Relaxed structures: NaLuRuH6

One point defect at a time was put into NaLuRuH6: Na vacancy; Lu vacancy; He interstitial. The perfect cell has 36 atoms. Its lattice was held, and the atoms relaxed.

NaLuRuH6 (F-43m), relaxed in MS-PBEl (VASP):
{"group": "F-43m", "cell": {"a": 6.903}, "sites": [["H", "24g", 0.0036, 0.25, 0.25], ["Lu", "4b", 0, 0, 0.5], ["Na", "4a", 0, 0, 0], ["Ru", "4c", 0.25, 0.25, 0.25]]}

A neutral Na vacancy in NaLuRuH6 (F-43m), 36-atom cell, spin-polarized, relaxed in r2SCAN (VASP):
{"group": "P-43m", "cell": {"a": 6.89}, "sites": [["H", "12i", 0.005, 0.2526, 0.2526], ["H", "12i", 0.2512, 0.2512, 0.4966], ["Lu", "1b", 0.5, 0.5, 0.5], ["Lu", "3d", 0, 0, 0.5], ["Na", "3c", 0, 0.5, 0.5], ["Ru", "4e", 0.2504, 0.2504, 0.2504]]}

A neutral Na vacancy in NaLuRuH6 (F-43m), 36-atom cell, spin-polarized, relaxed in PBEsol (GPAW):
{"group": "P-43m", "cell": {"a": 6.834}, "sites": [["H", "12i", 0.0017, 0.2512, 0.2512], ["H", "12i", 0.251, 0.251, 0.4984], ["Lu", "1b", 0.5, 0.5, 0.5], ["Lu", "3d", 0, 0, 0.5], ["Na", "3c", 0, 0.5, 0.5], ["Ru", "4e", 0.2495, 0.2495, 0.2495]]}

A neutral Na vacancy in NaLuRuH6 (F-43m), 36-atom cell, spin-polarized, relaxed in MS-PBEl (VASP):
{"group": "P-43m", "cell": {"a": 6.903}, "sites": [["H", "12i", 0.0043, 0.2523, 0.2523], ["H", "12i", 0.2511, 0.2511, 0.4972], ["Lu", "1b", 0.5, 0.5, 0.5], ["Lu", "3d", 0, 0, 0.5], ["Na", "3c", 0, 0.5, 0.5], ["Ru", "4e", 0.2503, 0.2503, 0.2503]]}

A neutral Lu vacancy in NaLuRuH6 (F-43m), 36-atom cell, spin-polarized, relaxed in r2SCAN (VASP):
{"group": "P-43m", "cell": {"a": 6.89}, "sites": [["H", "12i", 0.0003, 0.2456, 0.2456], ["H", "12i", 0.2262, 0.2262, 0.4901], ["Lu", "3d", 0, 0, 0.5], ["Na", "1a", 0, 0, 0], ["Na", "3c", 0, 0.5, 0.5], ["Ru", "4e", 0.246, 0.246, 0.246]]}

A neutral Lu vacancy in NaLuRuH6 (F-43m), 36-atom cell, spin-polarized, relaxed in PBEsol (GPAW):
{"group": "P-43m", "cell": {"a": 6.834}, "sites": [["H", "12i", 0.0007, 0.2458, 0.7542], ["H", "12i", 0.2264, 0.2264, 0.4935], ["Lu", "3d", 0, 0, 0.5], ["Na", "1a", 0, 0, 0], ["Na", "3c", 0, 0.5, 0.5], ["Ru", "4e", 0.2477, 0.2477, 0.2477]]}

A neutral Lu vacancy in NaLuRuH6 (F-43m), 36-atom cell, spin-polarized, relaxed in MS-PBEl (VASP):
{"group": "P-43m", "cell": {"a": 6.903}, "sites": [["H", "12i", 0.0016, 0.2452, 0.7548], ["H", "12i", 0.2253, 0.2253, 0.4893], ["Lu", "3d", 0, 0, 0.5], ["Na", "1a", 0, 0, 0], ["Na", "3c", 0, 0.5, 0.5], ["Ru", "4e", 0.2447, 0.2447, 0.2447]]}

A neutral He interstitial in NaLuRuH6 (F-43m), 36-atom cell, relaxed in r2SCAN (VASP):
{"group": "P-43m", "cell": {"a": 6.89}, "sites": [["H", "6f", 0, 0, 0.2457], ["H", "6g", 0.241, 0.5, 0.5], ["H", "12h", 0, 0.2542, 0.5], ["He", "1b", 0.5, 0.5, 0.5], ["Lu", "4e", 0.2487, 0.2487, 0.2487], ["Na", "4e", 0.2499, 0.2499, 0.7501], ["Ru", "1a", 0, 0, 0], ["Ru", "3c", 0, 0.5, 0.5]]}

A neutral He interstitial in NaLuRuH6 (F-43m), 36-atom cell, relaxed in PBEsol (GPAW):
{"group": "P-43m", "cell": {"a": 6.834}, "sites": [["H", "6f", 0, 0, 0.2479], ["H", "6g", 0.2431, 0.5, 0.5], ["H", "12h", 0, 0.252, 0.5], ["He", "1b", 0.5, 0.5, 0.5], ["Lu", "4e", 0.2489, 0.2489, 0.2489], ["Na", "4e", 0.2498, 0.2498, 0.7502], ["Ru", "1a", 0, 0, 0], ["Ru", "3c", 0, 0.5, 0.5]]}

A neutral He interstitial in NaLuRuH6 (F-43m), 36-atom cell, relaxed in MS-PBEl (VASP):
{"group": "P-43m", "cell": {"a": 6.903}, "sites": [["H", "6f", 0, 0, 0.2463], ["H", "6g", 0.2415, 0.5, 0.5], ["H", "12h", 0, 0.2536, 0.5], ["He", "1b", 0.5, 0.5, 0.5], ["Lu", "4e", 0.2499, 0.2499, 0.2499], ["Na", "4e", 0.2464, 0.2464, 0.7536], ["Ru", "1a", 0, 0, 0], ["Ru", "3c", 0, 0.5, 0.5]]}
